Relaxed structures: amorphous SiO2/HfO2 with an oxide layer of 75% Sr and 25% U

Each slab has the added oxide between SiO2 below and HfO2 above. Learned potentials melted, quenched and relaxed it. DFT then relaxed only its middle, for up to 12 steps.

A slab (Hf24O108Si24Sr6U2), relaxed in r2SCAN:
164
Lattice="10.5 0 0 0 10.5 0 0 0 29" pbc="T T F"
O 4.412 6.795 5.027
O 7.144 5.593 5.128
O 6.762 8.245 5.167
O 9.366 8.758 5.175
O 7.743 0.365 5.361
O 1.712 7.989 5.357
Si 6.051 6.814 5.542
O 9.973 4.476 5.61
O 1.966 5.513 5.563
Si 2.872 6.86 5.748
Si 7.913 9.271 5.756
O 7.751 3.126 5.906
Si 8.308 4.665 5.932
O 5.55 1.588 6.037
Si 0.274 8.526 5.995
Si 7.18 1.645 6.236
Si 0.908 4.649 6.469
O 0.64 10.018 6.486
O 3.124 0.401 6.588
O 1.903 3.441 6.992
Si 4.538 0.977 7.155
O 5.881 6.712 7.154
O 10.245 7.582 7.195
O 8.402 5.485 7.329
O 3.268 7.054 7.325
O 7.734 9.245 7.404
Si 1.796 0.036 7.457
O 4.245 4.676 7.53
O 7.498 1.3 7.814
O 0.429 5.288 7.901
Si 4.544 6.226 7.912
Si 3.195 3.532 8.004
Si 9.655 6.299 7.98
O 5.365 10.351 8.005
O 4.045 2.17 8.113
O 1.057 1.199 8.352
Si 6.973 10.341 8.363
O 2.264 9.379 8.503
O 8.912 6.739 9.323
O 2.624 3.929 9.476
O 4.767 6.435 9.492
O 7.648 10.2 9.818
Si 1.225 1.154 9.997
Si 1.788 8.995 10.019
O 0.861 7.654 10.091
O 2.69 1.379 10.488
O 0.758 10.16 10.494
O 0.105 2.14 10.832
Si 8.306 6.536 10.777
O 5.643 9.166 10.77
O 6.903 5.698 10.919
Si 2.755 4.338 11.025
Si 5.259 5.944 10.96
O 3.052 8.809 11.031
Si 7.193 9.423 11.147
O 1.791 5.606 11.232
O 4.339 4.645 11.335
Si 0.676 6.722 11.401
O 7.977 7.996 11.4
O 9.661 6.032 11.589
Si 4.481 8.674 11.793
O 4.871 7.097 12.031
O 2.108 3.391 12.197
O 8.447 3.406 12.444
O 5.965 2.171 12.542
Sr 3.493 1.393 12.64
O 7.472 10.12 12.556
U 0.003 2.884 12.672
O 0.94 7.574 12.721
O 4.635 9.609 13.103
Si 6.996 3.208 13.263
O 1.069 1.238 13.736
O 6.241 4.538 13.804
Hf 6.366 0.629 13.964
Si 1.57 7.608 14.23
Sr 8.057 7.922 14.153
O 10.428 3.74 14.266
O 7.52 2.243 14.508
O 2.998 6.926 14.474
O 1.674 9.262 14.48
O 4.651 1.129 14.883
O 5.877 7.07 14.916
Si 1.048 0.197 15.042
O 0.384 6.966 15.126
O 7.029 9.899 15.344
U 4.979 5.45 15.479
O 10.043 0.135 15.581
Sr 4.115 8.845 15.566
O 2.103 0.643 16.241
O 3.39 3.683 16.341
O 8.835 8.211 16.306
Sr 8.836 3.679 16.423
O 6.472 4.786 16.532
Hf 4.052 1.611 16.716
Hf 8.418 10.144 16.787
Hf 0.069 7.499 17.006
O 4.455 6.453 17.059
O 1.775 8.579 17.225
O 8.001 1.586 17.321
O 4.652 10.299 17.435
O 0.381 2.814 17.707
Hf 2.008 3.981 17.826
O 9.285 5.992 17.763
O 1.274 5.819 17.925
O 5.387 2.433 17.977
O 10.082 9.521 18.211
Hf 1.784 10.266 18.344
O 2.864 1.803 18.473
O 7.297 9.574 18.527
Sr 6.84 5.987 18.77
Hf 7.183 2.153 19.057
O 8.549 3.619 19.12
O 3.29 4.36 19.306
Hf 5.2 9.594 19.291
O 3.185 9.422 19.389
Sr 3.159 6.85 19.483
Hf 10.147 2.371 19.558
Hf 10.142 5.954 19.58
Hf 4.305 2.752 19.706
Hf 8.902 9.322 19.806
O 8.601 0.965 19.909
O 8.601 7.383 19.89
O 5.597 7.758 19.923
O 0.804 0.695 19.968
O 6.001 3.835 20.034
O 0.791 7.496 20.034
O 5.736 0.886 20.084
O 0.624 4.138 20.055
O 4.659 2.421 21.717
O 9.912 2.419 21.692
O 4.658 5.92 21.715
O 9.911 5.918 21.692
O 4.657 9.419 21.716
O 9.911 9.418 21.692
O 1.94 2.413 21.902
O 7.186 2.422 21.9
O 1.939 5.914 21.899
O 7.185 5.919 21.901
O 1.94 9.415 21.902
O 7.183 9.42 21.903
Hf 0.826 0.664 22.18
Hf 6.07 0.671 22.198
Hf 0.826 4.164 22.178
Hf 6.07 4.17 22.198
Hf 0.825 7.665 22.178
Hf 6.07 7.668 22.198
Hf 3.406 2.413 23.299
Hf 8.663 2.419 23.28
Hf 3.405 5.914 23.297
Hf 8.663 5.918 23.28
Hf 3.406 9.414 23.299
Hf 8.662 9.418 23.28
O 9.953 0.668 23.648
O 9.956 4.165 23.648
O 9.955 7.669 23.647
O 2.257 0.663 23.72
O 4.701 0.667 23.672
O 7.514 0.672 23.715
O 2.258 4.164 23.715
O 4.701 4.167 23.674
O 7.516 4.171 23.716
O 2.258 7.663 23.716
O 4.701 7.665 23.673
O 7.516 7.668 23.714

A slab (Hf24O108Si24Sr6U2), relaxed in r2SCAN:
164
Lattice="10.5 0 0 0 10.5 0 0 0 29" pbc="T T F"
O 4.008 6.889 5.051
O 0.987 2.714 5.189
O 1.86 5.415 5.177
O 1.375 8.033 5.235
O 0.278 0.039 5.381
O 5.607 4.732 5.421
O 6.736 7.254 5.436
Si 2.464 6.873 5.648
O 9.162 8.438 5.589
Si 5.41 6.345 5.745
O 5.872 1.86 5.772
Si 0.933 4.253 5.81
O 9.908 4.815 5.916
Si 0.179 8.973 5.888
Si 1.073 1.298 6.04
O 6.916 9.828 6.034
Si 6.163 3.413 6.238
Si 7.649 8.38 6.226
O 2.594 0.757 6.262
O 7.766 3.491 6.257
Si 6.219 0.589 6.769
Si 8.824 4.387 7.056
O 1.383 4.031 7.34
O 5.21 6.527 7.344
O 2.664 7.051 7.268
O 4.829 0.07 7.465
O 0.377 8.959 7.486
O 0.527 1.597 7.57
Si 3.307 0.58 7.717
O 5.564 3.476 7.739
O 8.032 5.595 7.736
O 7.77 8.082 7.837
O 7.292 1.156 7.881
Si 3.836 6.4 8.195
O 3.392 2.081 8.339
Si 0.557 3.048 8.319
O 9.531 3.603 8.297
O 3.46 4.846 8.317
Si 4.21 3.451 8.603
O 2.446 10.055 8.679
Si 0.561 9.892 8.795
Si 8.057 6.814 8.858
O 9.639 0.296 9.085
Si 8.069 0.784 9.263
O 9.603 7.053 9.447
O 3.904 7.087 9.643
O 1.025 2.654 9.77
O 7.562 2.201 9.972
O 4.932 3.391 10.107
O 7.093 6.618 10.07
O 0.645 9.097 10.194
O 7.43 10.163 10.284
O 1.481 6.671 10.504
Si 0.134 7.552 10.589
Si 6.199 2.615 10.747
Si 3.021 6.916 11.023
O 5.504 1.192 11.245
Sr 3.228 10.335 11.233
Si 0.655 2.507 11.364
O 9.546 2.373 11.643
Si 6.628 0.037 11.691
O 1.06 3.979 11.828
O 3.354 5.484 11.756
O 1.382 1.211 11.934
O 3.232 8.147 11.994
O 6.899 3.288 12.099
O 10.034 7.673 12.078
Sr 7.538 7.39 12.262
O 5.905 9.323 12.359
O 7.729 0.845 12.613
Si 8.258 2.424 12.644
Si 2.166 4.774 12.655
Sr 10.152 10.31 13.208
O 1.377 5.841 13.547
O 2.945 3.779 13.642
Sr 5.26 4.393 13.908
O 8.7 2.84 14.091
O 6.275 6.636 14.103
Hf 0.05 7.253 14.257
Sr 4.37 8.374 14.446
O 8.889 8.563 14.403
O 1.111 8.903 14.399
O 8.824 6.011 14.614
O 3.625 6.021 15.243
Si 7.351 6.185 15.269
O 9.435 0.471 15.572
O 0.827 3.529 15.648
O 6.531 9.952 15.642
U 2.377 4.674 15.682
O 6.682 4.795 15.829
Hf 9.297 2.4 16.041
O 0.95 6.608 15.997
O 4.171 3.537 16.062
O 3.857 10.162 16.118
Hf 8.315 9.314 16.158
O 7.282 7.26 16.534
Sr 1.49 10.363 16.556
O 7.583 2.509 16.882
Hf 5.419 10.304 17.227
Hf 5.899 3.593 17.336
O 10.488 1.87 17.557
O 9.828 8.585 17.607
O 2.086 5.169 17.793
O 5.086 1.728 17.916
O 9.899 5.511 17.863
O 4.945 8.408 17.93
O 4.727 5.29 17.983
O 2.124 8.473 17.951
U 0.826 6.91 18.067
O 7.488 9.715 18.156
Hf 6.126 6.738 18.299
O 7.126 4.777 18.582
O 2.158 0.691 18.884
Hf 0.532 1.843 19.381
Hf 8.828 8.916 19.391
Hf 3.761 1.714 19.501
O 2.243 3.185 19.527
Hf 3.342 4.976 19.475
Hf 8.797 5.248 19.508
O 7.656 7.148 19.483
Hf 3.556 8.503 19.457
O 2.274 6.791 19.722
O 10.06 0.006 19.932
O 10.089 7.054 19.912
O 4.566 10.325 19.877
O 4.764 3.5 19.958
O 9.953 3.558 19.953
O 4.814 6.945 19.973
O 3.537 1.718 21.611
O 8.787 1.721 21.6
O 3.537 5.217 21.611
O 8.791 5.223 21.597
O 3.533 8.725 21.611
O 8.787 8.732 21.597
O 0.819 1.722 21.802
O 6.065 1.719 21.805
O 0.819 5.219 21.799
O 6.065 5.222 21.797
O 0.816 8.724 21.804
O 6.063 8.722 21.798
Hf 4.951 3.47 22.091
Hf 10.204 3.47 22.082
Hf 4.95 6.971 22.092
Hf 10.206 6.971 22.08
Hf 4.948 10.471 22.094
Hf 10.202 10.474 22.084
Hf 2.288 1.719 23.197
Hf 7.542 1.72 23.187
Hf 2.287 5.217 23.195
Hf 7.541 5.222 23.182
Hf 2.286 8.721 23.198
Hf 7.54 8.722 23.183
O 8.838 6.974 23.55
O 1.14 3.471 23.618
O 3.585 3.466 23.567
O 6.396 3.474 23.613
O 8.835 3.473 23.553
O 1.143 6.968 23.613
O 3.585 6.969 23.567
O 6.396 6.973 23.611
O 1.141 10.472 23.618
O 3.584 10.47 23.573
O 6.394 10.469 23.616
O 8.836 10.474 23.56

A slab (Hf24O108Si24Sr6U2), relaxed in r2SCAN:
164
Lattice="10.5 0 0 0 10.5 0 0 0 29" pbc="T T F"
O 7.545 0.778 5.022
O 10.329 0.141 5.138
O 1.851 8.677 5.25
O 4.796 1.503 5.365
O 2.276 0.732 5.516
O 6.737 3.185 5.534
O 2.401 5.958 5.467
O 8.548 8.969 5.745
Si 8.825 0.057 5.75
Si 6.364 1.635 5.779
O 4.416 7.71 5.751
Si 1.202 10.078 5.843
O 6.147 5.694 5.945
Si 2.773 7.508 5.903
O 2.776 3.269 6.026
Si 3.366 1.736 6.133
Si 2.027 4.667 6.435
O 0.393 4.509 6.482
Si 6.69 4.343 6.646
O 9.346 6.672 6.686
Si 5.548 6.995 6.707
Si 8.456 7.984 7.011
O 8.212 4.478 7.189
O 6.854 7.806 7.219
O 8.913 0.657 7.282
Si 9.656 5.201 7.297
O 6.475 1.238 7.361
O 0.888 9.844 7.433
O 2.497 7.604 7.502
O 3.584 1.217 7.648
O 5.593 3.934 7.788
O 2.55 5.073 7.923
O 4.798 6.534 8.067
Si 7.773 1.135 8.344
O 9.142 8.653 8.315
Si 3.217 6.475 8.413
Si 0.05 9.358 8.736
O 10.115 5.268 8.845
O 7.859 2.668 8.92
Sr 4.899 0.254 9.177
Si 6.606 3.687 9.177
O 7.287 0.139 9.457
O 7.394 5.085 9.631
O 0.756 8.165 9.613
O 10.479 0.098 9.76
O 3.129 6.713 9.998
Si 8.966 5.303 10.078
O 5.681 3.005 10.334
O 9.229 6.772 10.811
Si 0.064 7.684 10.983
O 9.184 4.189 11.217
Si 0.151 0.075 11.368
Si 2.827 6.818 11.559
O 1.716 0.439 11.698
O 4.303 1.249 11.65
Si 5.603 2.293 11.817
O 1.188 6.834 11.797
O 9.505 1.018 11.931
O 10.276 9.024 11.883
O 6.857 1.335 12.157
O 3.466 8.178 12.184
O 3.287 5.595 12.475
O 6.245 6.121 12.494
Si 2.979 0.953 12.61
Si 9.414 4.04 12.808
O 0.519 3.751 12.915
Si 8.275 1.228 12.965
O 5.474 3.398 12.964
O 2.756 2.389 13.32
O 8.541 2.801 13.47
O 9.102 5.316 13.727
U 5.087 5.386 13.691
Si 3.86 8.705 13.708
O 3.37 10.282 13.693
Sr 7.895 7.596 13.846
Si 1.295 2.752 13.969
O 5.412 8.568 14.049
O 8.173 0.107 14.106
O 0.588 1.384 14.164
Sr 0.967 6.057 14.245
O 3.003 7.802 14.811
O 3.902 4.665 14.982
O 1.404 3.776 15.256
O 6.319 5.98 15.269
O 10.088 7.71 15.289
Sr 10.478 10.189 15.468
Sr 6.312 10.247 15.729
Sr 8.212 3.688 15.869
O 7.598 8.084 16.354
O 6.375 2.108 16.527
O 9.541 1.674 16.587
Hf 2.737 4.231 16.654
O 3.141 2.207 16.873
Hf 2.942 7.661 16.923
O 1.602 6.009 17.047
Hf 9.461 7.454 17.121
Hf 6.207 6.871 17.184
O 4.796 8.512 17.232
O 1.738 9.199 17.158
O 9.196 5.455 17.331
O 4.099 5.76 17.404
O 6.549 4.991 17.818
O 9.638 9.468 17.834
Hf 9.476 1.261 18.374
Hf 6.349 2.04 18.367
O 1.838 3.703 18.445
O 7.627 0.402 18.466
O 4.698 0.585 18.495
O 1.121 0.962 18.562
O 8.245 2.944 18.7
U 2.958 1.795 18.792
O 7.933 7.259 18.777
O 4.596 3.116 18.91
O 0.183 7.424 18.942
O 2.749 7.811 19.044
Hf 8.251 4.999 19.119
Hf 1.111 9.23 19.113
Hf 1.254 5.689 19.206
O 5.395 7.148 19.254
Hf 4.826 5.251 19.363
Hf 4.559 8.985 19.463
Hf 8.182 9.119 19.561
O 10.077 4.977 20.01
O 2.87 10.203 20.002
O 2.966 5.257 20.121
O 6.352 9.659 20.115
O 9.895 10.143 20.113
O 6.553 4.796 20.203
O 1.192 3.517 21.741
O 4.693 3.517 21.738
O 8.195 3.519 21.736
O 1.185 8.769 21.733
O 4.694 8.767 21.733
O 8.204 8.769 21.733
O 1.192 0.796 21.928
O 4.693 0.792 21.929
O 8.195 0.795 21.925
O 1.19 6.043 21.929
O 4.691 6.042 21.93
O 8.193 6.045 21.925
Hf 2.939 4.928 22.223
Hf 6.443 4.929 22.22
Hf 9.94 4.926 22.221
Hf 2.94 10.181 22.216
Hf 6.446 10.18 22.215
Hf 9.943 10.177 22.218
Hf 1.192 2.262 23.323
Hf 4.693 2.264 23.32
Hf 8.195 2.262 23.318
Hf 1.189 7.516 23.317
Hf 4.692 7.515 23.317
Hf 8.194 7.515 23.316
O 2.942 1.116 23.744
O 6.444 1.115 23.743
O 9.943 1.111 23.746
O 2.943 3.557 23.696
O 6.444 3.557 23.691
O 9.938 3.554 23.695
O 2.941 6.368 23.745
O 6.443 6.367 23.744
O 9.94 6.363 23.745
O 2.939 8.808 23.685
O 6.445 8.807 23.685
O 9.943 8.806 23.696

A slab (Hf24O108Si24Sr6U2), relaxed in r2SCAN:
164
Lattice="10.5 0 0 0 10.5 0 0 0 29" pbc="T T F"
O 3.939 5.173 5.137
O 6.318 6.711 5.114
O 8.316 8.392 5.293
O 9.181 1.003 5.434
O 1.421 1.264 5.368
O 1.202 4.577 5.433
O 3.978 0.631 5.569
O 8.992 4.563 5.631
O 10.44 6.802 5.64
O 5.67 9.144 5.601
O 0.269 9.429 5.569
O 6.534 1.057 5.793
Si 5.37 5.598 5.806
Si 6.825 8.054 5.875
Si 0.126 0.5 5.952
O 6.305 4.277 5.962
Si 2.709 4.539 6.025
Si 9.786 8.22 5.999
Si 10.389 5.257 6.113
Si 5.329 0.082 6.243
Si 2.78 1.459 6.237
O 3.137 3.019 6.322
Si 7.97 1.132 6.516
Si 7.769 4.099 6.621
O 8.038 2.604 7.151
O 4.993 6.322 7.206
O 2.613 5.385 7.409
O 7.034 8.044 7.504
O 0.086 0.824 7.564
O 9.595 8.329 7.614
O 8.042 10.459 7.628
O 2.591 0.856 7.738
O 10.423 5.112 7.748
O 5.168 0.045 7.866
O 7.86 4.992 7.97
Si 3.793 6.082 8.25
Si 8.206 8.943 8.193
Si 1.27 0.757 8.665
Si 9.235 4.966 8.84
O 3.322 7.325 9.143
O 4.384 4.832 9.179
Si 4.884 0.665 9.345
O 5.234 2.278 9.257
O 0.942 9.895 9.448
O 1.189 2.048 9.588
O 9.637 3.636 9.7
O 7.895 8.794 9.755
O 9.402 6.2 9.893
O 3.498 0.33 10.1
Si 4.97 3.686 10.111
Sr 7.935 1.942 10.187
O 6.053 10.468 10.252
O 5.516 7.739 10.384
O 1.736 4.341 10.541
Si 0.57 3.189 10.577
Si 3.922 7.48 10.667
Si 6.571 8.97 10.709
O 6.405 4.127 10.854
Si 0.159 9.924 10.896
O 9.389 0.355 11.019
O 10.206 8.425 11.243
Si 10.044 6.805 11.307
O 3.654 6.103 11.456
O 4.359 3.188 11.556
O 1.126 6.509 11.65
O 3.36 8.685 11.575
Si 3.071 10.323 11.636
Si 2.214 5.287 11.82
O 1.426 10.333 11.884
O 0.176 2.721 12.008
O 6.803 2.014 12.336
Si 5.867 3.274 12.315
O 6.823 8.827 12.261
O 9.158 6.41 12.537
Sr 6.917 6.335 12.608
O 3.72 0.601 12.807
O 2.334 4.629 13.22
Sr 8.08 0.164 13.268
Sr 2.044 2.282 13.614
O 5.908 4.277 13.576
Sr 1.223 8.25 13.708
O 9.923 9.702 14.468
O 4.578 6.719 14.777
O 6.069 10.295 14.836
O 7.167 7.538 14.928
U 5.221 8.543 14.964
O 3.939 3.199 15.145
O 8.659 4.695 15.146
O 3.39 9.274 15.187
O 8.24 1.347 15.525
O 1.208 6.967 15.622
O 1.366 0.929 15.668
U 5.054 4.503 15.694
Hf 9.952 0.186 16.107
Hf 8.274 6.34 16.132
Hf 8.46 3.194 16.425
O 6.468 2.976 16.525
O 6.351 5.685 16.67
Hf 6.574 0.538 16.772
Hf 2.572 0.016 16.949
O 5.536 9.099 17.04
O 4.392 0.994 17.151
O 8.213 9.872 17.242
O 3.801 4.799 17.322
O 9.469 7.473 17.313
Hf 1.162 7.618 17.338
O 0.628 9.577 17.34
O 9.887 2.033 17.395
O 8.712 4.826 17.732
O 2.997 8.524 17.785
O 2.072 1.044 18.617
O 6.516 1.237 18.635
O 1.318 6.097 18.664
Hf 8.629 8.639 18.845
O 6.787 7.889 18.939
Hf 4.776 8.398 18.894
Hf 4.657 1.463 19.102
O 1.305 3.602 19.148
Hf 2.925 4.859 19.075
Hf 0.235 1.634 19.21
Hf 10.184 4.954 19.228
Sr 6.684 5.401 19.326
O 4.129 6.574 19.606
O 4.141 3.337 19.69
O 9.163 6.684 19.75
O 4.242 10.121 19.721
O 9.481 10.335 19.659
O 9.352 3.197 19.78
O 0.15 1.483 21.355
O 5.401 1.483 21.357
O 0.151 4.992 21.353
O 5.401 4.988 21.357
O 0.152 8.49 21.354
O 5.401 8.489 21.357
O 8.122 4.992 21.549
O 2.873 8.492 21.55
O 2.873 1.493 21.551
O 8.123 1.494 21.551
O 2.874 4.992 21.552
O 8.125 8.491 21.55
Hf 3.988 3.243 21.843
Hf 9.236 3.244 21.84
Hf 3.988 6.743 21.84
Hf 9.239 6.742 21.838
Hf 3.989 10.242 21.84
Hf 9.239 10.242 21.838
Hf 1.403 1.489 22.939
Hf 6.653 1.49 22.941
Hf 1.402 4.991 22.939
Hf 6.653 4.991 22.941
Hf 1.403 8.491 22.939
Hf 6.655 8.49 22.941
O 0.11 3.243 23.309
O 5.36 3.241 23.315
O 0.109 6.743 23.311
O 5.36 6.745 23.313
O 0.109 10.242 23.311
O 5.361 10.243 23.313
O 2.55 3.241 23.367
O 7.801 3.243 23.367
O 2.55 6.741 23.365
O 7.802 6.74 23.365
O 2.55 10.241 23.364
O 7.801 10.241 23.363

A slab (Hf24O108Si24Sr6U2), relaxed in r2SCAN:
164
Lattice="10.5 0 0 0 10.5 0 0 0 30" pbc="T T F"
O 1.486 5.811 5.427
O 1.448 0.438 5.721
O 2.027 2.975 5.683
O 0.643 8.482 5.783
O 9.312 0.175 6.102
O 3.98 1.221 6.098
Si 1.259 4.335 6.14
O 10.128 4.132 6.18
O 6.756 0.891 6.264
Si 1.515 7.2 6.336
O 5.111 9.277 6.345
Si 0.287 9.986 6.343
Si 2.407 1.551 6.417
O 3.102 7.544 6.55
Si 5.26 0.381 6.669
Si 8.188 0.898 7.076
Si 4.492 8.036 7.228
O 8.543 2.497 7.403
Si 9.067 4.085 7.435
O 7.865 5.227 7.356
O 5.612 6.841 7.423
O 1.867 4.511 7.643
O 0.76 6.857 7.742
O 2.063 1.444 8.047
O 0.387 9.993 7.966
Si 6.961 6.324 8.222
O 5.217 0.581 8.27
O 8.077 10.421 8.421
Si 0.943 5.465 8.563
O 10.018 4.666 8.686
O 7.754 7.709 8.655
O 4.125 8.691 8.685
Si 0.948 0.635 8.967
O 10.335 1.782 9.304
Si 4.861 9.972 9.378
O 6.495 5.347 9.463
Si 7.805 9.161 9.471
O 1.635 5.769 10.011
O 6.243 9.447 10.025
O 8.229 3.22 10.15
O 1.437 0.18 10.406
Si 9.609 2.433 10.581
Si 7.386 4.556 10.567
O 3.946 10.424 10.624
O 2.294 8.279 10.766
O 8.625 9.059 10.789
O 8.485 5.62 11.026
Si 2.54 9.81 11.198
Si 1.623 6.892 11.256
O 0.131 3.399 11.435
O 9.234 1.254 11.62
O 6.278 4.052 11.671
O 0.072 7.165 11.66
Sr 3.214 4.107 11.963
Si 9.28 6.365 12.208
O 2.478 6.288 12.456
Sr 7.042 9.25 12.665
O 2.451 10.05 12.777
O 7.25 1.919 13.071
Si 6.49 3.346 13.148
Si 0.166 3.753 13.062
O 8.186 7.074 13.141
Si 8.814 1.42 13.169
O 9.914 5.202 13.197
O 4.932 3.025 13.571
O 1.632 3.772 13.619
O 9.74 2.604 13.827
O 4.908 9.695 13.846
O 8.854 0.072 13.997
O 7.273 4.341 14.094
Si 3.401 10.138 14.14
O 3.269 1.251 14.618
Sr 1.786 6.982 14.839
Si 4.382 2.345 14.998
O 10.008 7.752 15.123
U 8.101 6.027 15.205
O 7.444 8.594 15.18
O 2.795 9.235 15.327
O 6.036 6.215 15.62
O 5.6 1.525 15.698
O 9.502 4.915 15.781
O 3.996 3.598 15.925
U 9.057 9.311 15.931
Sr 5.085 8.567 16.267
O 10.481 10.451 16.358
Sr 9.941 2.52 16.476
O 3.403 6.557 16.618
O 7.72 0.419 16.747
O 7.442 3.143 16.836
Si 6.709 1.708 16.85
Hf 4.764 5.197 16.851
O 8.233 6.996 16.918
Sr 2.176 10.459 17.9
O 0.908 2.202 18.309
O 6.299 5.336 18.337
O 1.06 8.313 18.31
O 6.19 1.511 18.376
O 3.787 8.547 18.501
O 6.451 8.758 18.513
O 8.957 8.89 18.546
O 3.591 1.927 18.589
O 3.779 5.017 18.639
O 1.244 5.191 18.569
O 8.787 1.794 18.745
O 8.861 5.218 18.771
Hf 2.408 6.965 18.828
Hf 7.703 7.055 18.941
Hf 7.687 3.589 18.979
Hf 7.66 10.46 19.05
Hf 2.329 3.46 19.061
O 0.877 0.014 19.997
Hf 10.439 8.739 20.044
Hf 4.839 1.636 20.124
Hf 10.331 1.726 20.125
Hf 4.978 8.765 20.109
O 6.16 3.459 20.221
Hf 5.079 5.243 20.21
Hf 10.376 5.259 20.171
O 6.219 6.957 20.338
O 1.024 6.974 20.419
O 6.202 10.497 20.384
O 0.963 3.47 20.536
O 3.681 6.918 20.541
O 8.972 7.069 20.531
O 8.928 3.507 20.617
O 3.733 10.448 20.596
O 8.929 10.475 20.617
O 3.671 3.47 20.662
O 4.843 1.726 22.27
O 10.089 1.735 22.258
O 4.846 5.228 22.268
O 10.091 5.232 22.262
O 4.847 8.72 22.273
O 10.094 8.729 22.263
O 2.316 1.721 22.454
O 7.562 1.736 22.462
O 2.316 5.22 22.456
O 7.564 5.237 22.467
O 2.32 8.719 22.461
O 7.565 8.732 22.465
Hf 3.432 3.472 22.748
Hf 8.678 3.485 22.747
Hf 8.677 10.484 22.745
Hf 3.434 6.968 22.751
Hf 8.68 6.984 22.751
Hf 3.433 10.472 22.753
Hf 0.842 1.723 23.842
Hf 0.844 5.221 23.846
Hf 0.845 8.721 23.847
Hf 6.094 1.73 23.856
Hf 6.093 5.23 23.858
Hf 6.095 8.728 23.86
O 4.799 3.48 24.225
O 10.05 3.48 24.218
O 4.796 6.972 24.233
O 10.048 6.979 24.224
O 4.796 10.477 24.232
O 10.047 10.484 24.216
O 1.992 3.469 24.269
O 7.242 3.482 24.278
O 1.989 6.968 24.27
O 7.242 6.984 24.284
O 1.987 10.47 24.27
O 7.239 10.482 24.275

A slab (Hf24O108Si24Sr6U2), relaxed in r2SCAN:
164
Lattice="10.5 0 0 0 10.5 0 0 0 30" pbc="T T F"
O 3.78 10.468 5.389
O 1.109 0.936 5.468
O 6.567 9.819 5.648
O 9.047 0.356 5.678
O 8.426 7.992 5.806
Si 2.573 0.771 6.149
Si 8.095 9.594 6.18
Si 10.237 1.318 6.303
O 10.096 2.97 6.313
O 6.473 6.124 6.305
Si 5.128 10.182 6.313
O 3.135 2.263 6.487
O 8.878 5.301 6.552
Si 7.968 6.648 6.662
O 5.051 3.951 6.832
O 5.435 1.147 6.995
O 4.681 8.892 7.198
Si 4.541 2.48 7.283
Si 9.962 4.317 7.275
Si 5.628 5.337 7.456
O 0.673 5.413 7.555
O 2.347 10.496 7.584
O 8.275 9.634 7.793
O 10.433 0.871 7.858
O 2.32 7.533 7.973
O 4.578 6.407 8.063
O 7.896 7.128 8.231
Si 3.906 7.888 8.212
Si 0.96 6.769 8.449
O 10.276 7.886 8.436
Si 1.273 0.52 8.689
O 9.624 3.639 8.722
O 6.603 4.826 8.654
Si 8.754 8.41 8.745
O 4.354 2.448 8.89
O 1.845 1.87 9.394
O 4.087 8.68 9.63
O 0.997 9.974 9.847
Si 3.151 2.651 9.92
O 2.812 4.231 10.019
O 0.988 6.138 9.997
Si 9.094 3.468 10.215
Si 6.593 4.97 10.289
O 8.578 8.454 10.325
O 8.13 2.167 10.413
O 8.178 4.742 10.724
O 5.663 3.823 10.926
Si 2.225 5.491 10.85
O 3.216 6.75 10.926
O 6.069 6.297 11.031
O 10.385 3.361 11.2
Si 3.696 8.28 11.157
O 3.796 2.038 11.282
Si 1.162 10.056 11.462
O 7.754 10.344 11.677
Si 7.759 1.418 11.831
Si 8.753 9.076 11.82
O 2.542 9.261 11.786
O 1.128 1.091 12.005
Si 5.044 2.802 12.006
O 10.342 9.373 12.026
O 4.954 8.24 12.183
O 6.314 1.877 12.428
Si 0.13 2.303 12.437
O 2.063 4.934 12.386
Si 5.522 6.726 12.558
O 9.087 1.758 12.728
O 8.399 8.194 13.084
Sr 8.894 5.776 13.232
O 4.317 3.526 13.258
O 4.17 6.102 13.262
Si 3.28 4.791 13.521
O 6.616 6.306 13.615
O 0.481 2.99 13.814
O 8.072 3.718 14.5
O 7.977 0.582 14.879
O 2.809 4.681 15.038
O 10.333 9.249 15.003
U 9.195 2.394 15.223
U 8.566 8.973 15.403
O 8.73 6.582 15.486
O 6.771 8.599 15.799
O 0.004 1.28 15.956
Sr 6.402 6.057 16.037
O 1.235 6.807 15.997
O 10.245 4.014 16.478
Sr 2.019 2.449 16.678
Sr 1.733 9.102 16.726
Sr 6.304 0.731 16.755
Hf 2.664 5.732 16.835
Hf 10.035 6.179 16.94
O 8.016 2.549 17.098
O 3.916 7.195 17.159
O 8.348 10.217 17.264
O 3.516 0.496 17.367
O 9.64 8.073 17.45
O 3.62 4.069 17.55
Hf 9.29 3.4 18.338
O 8.908 5.351 18.39
O 1.247 5.649 18.389
O 0.478 2.358 18.726
O 5.749 5.703 18.687
Hf 9.226 9.548 18.827
O 0.702 9.686 18.816
O 5.665 9.298 18.851
O 5.325 2.095 19.031
Hf 4.665 7.399 19.128
Hf 4.174 0.265 19.196
Hf 4.463 4.159 19.381
O 3.22 8.845 19.558
O 7.89 0.384 19.966
O 8.182 3.25 19.991
O 3.474 6.002 19.969
O 8.303 8.198 19.988
O 2.707 3.63 20.246
O 2.674 0.733 20.383
Hf 1.546 5.561 20.419
Sr 7.634 5.725 20.42
Hf 1.255 2.215 20.547
Hf 6.743 2.083 20.565
Hf 6.769 9.264 20.629
Hf 1.552 9.356 20.567
O 0.771 7.43 20.913
O 5.651 3.834 21.028
O 0.282 4.044 21.029
O 5.645 7.56 20.961
O 0.244 0.425 21.099
O 5.479 0.394 21.073
O 1.542 2.197 22.699
O 6.795 2.197 22.704
O 1.545 5.693 22.697
O 6.794 5.699 22.705
O 1.544 9.194 22.698
O 6.798 9.194 22.703
O 4.27 2.2 22.901
O 9.515 2.198 22.892
O 4.268 5.7 22.899
O 9.518 5.701 22.892
O 4.267 9.201 22.901
O 9.519 9.198 22.893
Hf 0.133 0.45 23.18
Hf 5.383 0.45 23.192
Hf 0.132 3.949 23.178
Hf 5.384 3.951 23.189
Hf 0.134 7.449 23.179
Hf 5.382 7.452 23.191
Hf 2.796 2.198 24.285
Hf 8.049 2.196 24.286
Hf 2.796 5.697 24.285
Hf 8.051 5.699 24.286
Hf 2.794 9.198 24.286
Hf 8.052 9.195 24.286
O 1.503 0.448 24.654
O 3.943 0.45 24.716
O 6.757 0.448 24.661
O 9.199 0.448 24.708
O 1.502 3.949 24.653
O 3.944 3.949 24.713
O 9.197 3.949 24.705
O 6.756 3.951 24.661
O 1.502 7.449 24.654
O 3.942 7.449 24.714
O 9.199 7.447 24.709
O 6.756 7.453 24.661
